Relaxed structures: Sc2AgGeN4

In Sc2AgGeN4, one Sc atom in 8 was replaced by Mo or In. All runs used one cell of 32 atoms, in which the atoms and the lattice relaxed.

Mo substituting for Sc in Sc2AgGeN4 (P-6m2), 1 in 8, relaxed in PBEsol (VASP):
{"group": "P3m1", "cell": {"a": 7.179, "c": 9.19}, "sites": [["Ag", "1c", "2/3", "1/3", 0.5007], ["Ag", "3d", 0.1621, 0.3242, 0.5166], ["Ge", "1c", "2/3", "1/3", 0.0025], ["Ge", "3d", 0.1727, 0.3455, 0.9951], ["Mo", "1a", 0, 0, 0.2465], ["N", "1a", 0, 0, 0.4428], ["N", "1a", 0, 0, 0.9977], ["N", "1c", "2/3", "1/3", 0.2104], ["N", "1c", "2/3", "1/3", 0.7965], ["N", "3d", 0.001, 0.5005, 0.4982], ["N", "3d", 0.0136, 0.5068, 0.0063], ["N", "3d", 0.1556, 0.3113, 0.2083], ["N", "3d", 0.1676, 0.3351, 0.7841], ["Sc", "1a", 0, 0, 0.7665], ["Sc", "3d", 0.5009, 0.0018, 0.7364], ["Sc", "3d", 0.5014, 0.0028, 0.2672]]}

In substituting for Sc in Sc2AgGeN4 (P-6m2), 1 in 8, relaxed in PBEsol (VASP):
{"group": "P3m1", "cell": {"a": 7.19, "c": 9.2}, "sites": [["Ag", "1c", "2/3", "1/3", 0.4995], ["Ag", "3d", 0.1686, 0.3371, 0.507], ["Ge", "1c", "2/3", "1/3", 0.9996], ["Ge", "3d", 0.167, 0.3341, 0.9983], ["In", "1a", 0, 0, 0.2558], ["N", "1a", 0, 0, 0.5033], ["N", "1a", 0, 0, 0.9952], ["N", "1c", "2/3", "1/3", 0.2107], ["N", "1c", "2/3", "1/3", 0.7879], ["N", "3d", 0.1671, 0.3341, 0.7877], ["N", "3d", 0.1693, 0.3387, 0.209], ["N", "3d", 0.5003, 0.0006, 0.9991], ["N", "3d", 0.5008, 0.0015, 0.4993], ["Sc", "1a", 0, 0, 0.7453], ["Sc", "3d", 0.5004, 0.0008, 0.7453], ["Sc", "3d", 0.5008, 0.0015, 0.2553]]}
